Relaxed structures: I4/mcm Ta2Si(101) on Fm-3m TiN(100)

3 cells of Ta2Si(101) on 8 of TiN(100), with [010] along [011]; the film is strained by +0.3% and −2.7% in the plane and +1.0% along its normal. The learned potential PET-MAD placed the film on the substrate, for up to three pairs of terminations. DFT then relaxed up to 6 Å on each side of the interface, with the rest of the substrate held and the rest of the film rigid, and the same atoms of each slab alone.

The interface (48 N, 18 Si, 36 Ta and 48 Ti atoms), relaxed in r2SCAN+rVV10:
150
Lattice="-5.9858 0 0 -2.9929 -11.9716 0 0 0 36" pbc="T T F"
N -5.984 -8.979 6.555
N -2.991 -8.979 6.555
N -5.984 -5.986 6.555
N -2.991 -5.986 6.555
N -5.984 -2.993 6.555
N -2.991 -2.993 6.555
N -5.984 0 6.555
N -2.991 0 6.555
Ti -7.482 -10.478 6.738
Ti -4.489 -10.478 6.738
Ti -7.482 -7.485 6.738
Ti -4.489 -7.485 6.738
Ti -4.489 -4.492 6.738
Ti -1.496 -4.492 6.738
Ti -4.489 -1.499 6.738
Ti -1.496 -1.499 6.738
N -7.482 -10.477 8.718
N -4.49 -10.477 8.718
Ti -5.988 -8.981 8.739
Ti -2.995 -8.981 8.739
N -7.482 -7.484 8.718
N -4.49 -7.484 8.718
Ti -5.988 -5.988 8.739
Ti -2.995 -5.988 8.739
N -4.49 -4.491 8.718
N -1.497 -4.491 8.718
Ti -5.988 -2.995 8.739
Ti -2.995 -2.995 8.739
N -4.49 -1.498 8.718
N -1.497 -1.498 8.718
Ti -2.995 -0.002 8.739
Ti -0.002 -0.002 8.739
Ti -7.485 -10.475 10.819
Ti -4.492 -10.475 10.819
N -5.986 -8.98 10.848
N -2.993 -8.98 10.848
Ti -7.485 -7.482 10.819
Ti -4.492 -7.482 10.819
N -5.986 -5.987 10.848
N -2.993 -5.987 10.848
Ti -4.492 -4.49 10.819
Ti -1.499 -4.49 10.819
N -5.986 -2.994 10.848
N -2.993 -2.994 10.848
Ti -4.492 -1.497 10.819
Ti -1.499 -1.497 10.819
N -2.993 -0.001 10.848
N -0.001 -0.001 10.848
N -7.482 -7.494 12.922
N -4.492 -7.49 12.947
Ti -5.991 -5.986 12.941
Ti -2.991 -5.995 12.949
N -4.492 -4.487 12.893
N -1.498 -4.484 12.909
Ti -5.991 -2.976 12.947
N -4.493 -1.481 12.945
N -1.498 -1.479 12.947
Ti -5.988 -11.953 12.966
Ti -2.999 -11.953 12.95
N -7.485 -10.473 12.976
N -4.492 -10.476 12.984
Ti -5.983 -8.996 12.962
Ti -2.997 -8.998 12.955
Ti -2.995 -2.979 12.951
Ti -7.489 -7.486 15.024
N -5.994 -5.982 15.023
N -2.994 -5.984 15.031
Ti -4.489 -4.495 14.965
Ti -1.5 -4.475 15.009
N -5.993 -2.982 14.995
N -2.998 -2.974 15.014
N -5.984 -11.964 15.112
N -5.981 -8.979 15.123
N -2.998 -8.976 15.086
Ti -4.5 -7.476 15.097
Ti -4.506 -1.463 15.064
Ti -1.502 -1.478 15.081
N -2.998 -11.968 15.154
Ti -7.483 -10.49 15.172
Ti -4.473 -10.467 15.174
N -4.48 -4.495 17.027
Ti -5.898 -3.026 17.009
Ti -3.065 -3.05 17.017
N -7.459 -7.427 17.065
Ti -6.037 -5.912 17.068
Ti -2.956 -5.922 17.068
N -7.472 -10.51 17.208
Ti -6.006 -8.888 17.243
Ti -2.974 -8.9 17.188
N -4.507 -7.379 17.183
N -4.499 -1.554 17.246
N -1.476 -1.602 17.187
Ti -2.975 -0.073 17.222
N -4.468 -10.393 17.293
N -1.53 -4.427 17.283
Ti -0.074 -0.075 17.407
Ta -1.474 -2.761 19.203
Ta -7.383 -10.652 19.276
Ta -4.492 -6.934 19.281
Si -5.321 -4.358 19.436
Ta -4.405 -10.011 19.539
Ta -4.456 -1.858 19.493
Si -2.36 -8.272 19.595
Si -2.408 -0.34 19.668
Ta -1.476 -5.846 19.95
Ta -6.304 -8.352 21.111
Ta -3.395 -4.309 21.134
Ta -0.304 -0.378 21.092
Si -2.481 -9.887 21.478
Si -5.421 -5.902 21.493
Si -2.482 -1.907 21.471
Ta -6.389 -3.488 21.774
Ta -6.396 -11.446 21.878
Ta -3.391 -7.492 21.883
Ta -4.461 -9.911 23.148
Ta -7.446 -5.917 23.132
Ta -4.483 -1.938 23.129
Si -2.418 -3.508 23.442
Si -8.423 -11.502 23.454
Si -5.428 -7.51 23.462
Ta -7.445 -9.107 23.776
Ta -4.449 -5.107 23.774
Ta -1.451 -1.123 23.774
Ta -6.359 -11.504 25.077
Ta -3.366 -7.514 25.077
Ta -6.358 -3.523 25.077
Si -5.424 -9.083 25.439
Si -2.431 -5.092 25.439
Si -5.424 -1.102 25.439
Ta -3.362 -10.644 25.777
Ta -6.355 -6.654 25.777
Ta -3.362 -2.663 25.777
Ta -7.461 -9.083 27.065
Ta -4.468 -5.092 27.065
Ta -1.475 -1.102 27.065
Si -5.401 -10.682 27.36
Si -2.408 -6.692 27.36
Si -5.401 -2.701 27.36
Ta -4.474 -8.228 27.728
Ta -1.481 -4.237 27.728
Ta -4.474 -0.247 27.728
Ta -3.365 -10.618 28.918
Ta -6.358 -6.627 28.918
Ta -3.365 -2.637 28.918
Ta -6.41 -9.654 29.46
Si -2.491 -8.161 29.548
Ta -3.417 -5.664 29.46
Si -5.484 -4.171 29.548
Ta -0.424 -1.673 29.46
Si -2.491 -0.18 29.548

The strained slab of I4/mcm Ta2Si(101) alone (18 Si and 36 Ta atoms), relaxed in r2SCAN+rVV10:
54
Lattice="-5.9858 0 0 -2.9929 -11.9716 0 0 0 24" pbc="T T F"
Ta -7.478 -10.805 6.948
Si -2.405 -8.293 6.856
Ta -4.484 -6.814 6.948
Si -5.398 -4.302 6.856
Ta -1.491 -2.823 6.948
Si -2.405 -0.312 6.856
Ta -4.485 -9.856 7.46
Ta -1.492 -5.866 7.46
Ta -4.485 -1.875 7.46
Ta -6.404 -8.307 8.667
Ta -3.411 -4.317 8.667
Ta -0.419 -0.326 8.667
Si -2.487 -9.852 9.062
Si -5.48 -5.861 9.062
Si -2.487 -1.871 9.062
Ta -6.398 -11.435 9.329
Ta -3.405 -7.445 9.329
Ta -6.398 -3.454 9.329
Ta -4.502 -9.883 10.698
Ta -1.509 -5.893 10.698
Ta -4.502 -1.902 10.698
Si -8.421 -11.455 10.986
Si -5.429 -7.465 10.986
Si -2.436 -3.474 10.986
Ta -7.46 -9.049 11.339
Ta -4.467 -5.059 11.339
Ta -1.474 -1.068 11.339
Ta -6.372 -11.45 12.627
Ta -3.379 -7.46 12.627
Ta -6.372 -3.469 12.627
Si -5.437 -9.029 12.989
Si -2.444 -5.038 12.989
Si -5.437 -1.048 12.989
Ta -3.376 -10.59 13.327
Ta -6.368 -6.599 13.327
Ta -3.375 -2.609 13.327
Ta -7.474 -9.029 14.615
Ta -4.481 -5.038 14.615
Ta -1.488 -1.048 14.615
Si -5.414 -10.628 14.91
Si -2.421 -6.638 14.91
Si -5.414 -2.647 14.91
Ta -4.487 -8.174 15.278
Ta -1.494 -4.183 15.278
Ta -4.487 -0.193 15.278
Ta -3.379 -10.564 16.468
Ta -6.372 -6.573 16.468
Ta -3.379 -2.583 16.468
Ta -6.423 -9.6 17.01
Ta -3.431 -5.61 17.01
Ta -0.438 -1.619 17.01
Si -2.505 -8.107 17.098
Si -5.498 -4.117 17.098
Si -2.505 -0.126 17.098
